Relaxed surfaces of VIn3O6 (Ia-3)

Miller indices refer to the conventional cell with roughly a = 9.9 Å. A slab's termination, or an adsorbate's site, needn't be the most stable one. Unless it was free, the lattice is the bulk crystal's, which may come from another functional.

A (111) slab (48 In, 96 O and 16 V atoms, net moment 0.2 μB), relaxed in r2SCAN:
160
Lattice="14.0565 0 0 7.0006 12.2681 0 0 0 25.2346" pbc="T T F"
O 5.436 0.671 7.316
O 8.544 0.779 7.314
O 14.033 10.248 7.318
O 6.759 3.84 7.569
O 10.633 9.886 7.585
O 17.572 10.272 7.618
O 5.288 6.781 7.725
O 6.752 10.088 7.729
O 3.752 4.121 7.842
O 8.853 7.147 7.752
O 12.27 0.515 7.867
O 11.944 7.145 7.877
In 7.167 5.842 8.053
In 19.087 8.892 8.054
In 8.698 9.245 8.063
V 13.986 12.091 8.136
In 8.426 2.691 8.206
In 15.739 9.402 8.226
In 10.801 11.909 8.212
In 5.233 2.596 8.336
In 12.48 9.179 8.348
V 3.598 5.928 8.435
V 6.867 11.993 8.445
In 17.246 12.233 8.351
V 10.44 6.092 8.451
In 12.277 2.514 8.586
In 2.042 3.1 8.573
In 13.66 6.137 8.596
O 14.378 1.898 8.68
O 12.093 4.61 8.668
O 15.549 5.221 8.686
O 9.035 4.711 8.754
O 17.176 7.851 8.765
O 8.756 11.426 8.786
O 3.45 1.546 9.096
O 10.231 2.073 9.194
O 14.308 8.13 9.205
O 6.944 1.611 9.327
O 12.474 11.149 9.328
O 15.527 11.246 9.316
O 6.925 6.131 10.155
O 5.461 8.919 10.16
O 8.52 8.881 10.174
O 3.686 5.722 10.346
O 20.687 12.016 10.341
O 10.565 6.276 10.359
O 4.936 3.137 10.638
O 12.412 2.609 10.727
O 1.926 3.147 10.731
O 13.668 5.963 10.735
O 12.148 8.677 10.689
O 17.836 12.202 10.672
In 17.736 7.873 10.946
In 14.316 1.756 10.989
In 12.004 4.714 10.988
In 8.703 5.181 10.951
In 15.691 5.233 10.991
In 8.491 10.925 10.966
V 6.959 7.993 11.148
V 10.492 1.814 11.178
V 3.512 1.873 11.18
V 13.953 8.02 11.191
In 6.691 1.971 11.369
In 5.463 5.04 11.38
In 10.237 8.154 11.392
In 12.265 10.76 11.376
In 19.229 10.779 11.377
In 15.986 11.244 11.364
O 1.971 0.605 11.69
O 4.959 0.605 11.653
O 8.606 1.097 11.681
O 10.165 3.814 11.678
O 15.828 7.282 11.695
O 14.296 10.007 11.689
O 7.293 4.01 12.036
O 17.451 9.69 11.961
O 10.191 10.245 12.04
O 5.399 7.092 12.145
O 8.5 7.053 12.139
O 6.975 9.863 12.158
O 13.972 2.027 13.076
O 12.447 4.837 13.096
O 15.548 4.798 13.089
O 10.756 1.645 13.194
O 13.654 7.88 13.198
O 3.496 2.199 13.274
O 6.65 1.883 13.546
O 5.119 4.608 13.54
O 18.976 11.285 13.544
O 10.781 8.076 13.557
O 12.34 10.793 13.553
O 15.988 11.285 13.582
In 10.71 3.735 13.843
In 4.961 0.646 13.871
In 1.718 1.111 13.858
In 8.681 1.13 13.858
In 15.483 6.85 13.854
In 14.256 9.919 13.866
V 6.994 3.87 14.043
V 13.987 3.897 14.086
V 17.435 10.017 14.055
V 10.455 10.076 14.057
In 5.255 6.657 14.243
In 8.943 7.176 14.247
In 6.63 10.134 14.246
In 12.456 0.965 14.269
In 3.21 4.016 14.289
In 12.243 6.709 14.283
O 8.799 3.213 14.545
O 7.278 5.927 14.499
O 19.021 8.742 14.504
O 8.534 9.281 14.508
O 16.01 8.753 14.596
O 10.111 11.956 14.563
O 10.381 5.614 14.876
O 17.261 6.168 14.888
O 7.26 12.142 14.893
O 12.427 3.008 15.061
O 15.485 2.971 15.075
O 14.022 5.759 15.08
O 5.42 0.643 15.919
O 8.472 0.741 15.907
O 14.002 10.279 15.908
O 6.639 3.759 16.029
O 10.716 9.816 16.041
O 17.497 10.343 16.138
O 12.19 0.463 16.448
O 3.77 4.039 16.47
O 5.398 6.668 16.549
O 11.911 7.179 16.481
In 7.286 5.753 16.639
O 8.854 7.279 16.567
In 8.67 9.376 16.648
O 6.569 9.991 16.555
In 18.904 8.79 16.661
V 10.507 5.797 16.783
V 17.348 5.962 16.8
V 7.024 12.165 16.79
In 8.466 2.711 16.887
In 15.713 9.294 16.898
In 10.701 11.925 16.884
In 5.207 2.488 17.009
In 12.52 9.199 17.029
In 17.146 12.249 17.023
V 13.961 12.067 17.099
In 12.248 2.645 17.172
In 1.86 2.998 17.181
In 13.78 6.048 17.182
O 9.003 4.745 17.357
O 17.195 7.769 17.393
O 8.677 11.375 17.368
O 14.194 1.801 17.505
O 12.093 4.743 17.483
O 15.658 5.109 17.51
O 3.374 1.617 17.617
O 10.314 2.003 17.65
O 14.187 8.05 17.665
O 6.913 1.641 17.916
O 12.403 11.111 17.921
O 15.51 11.219 17.919
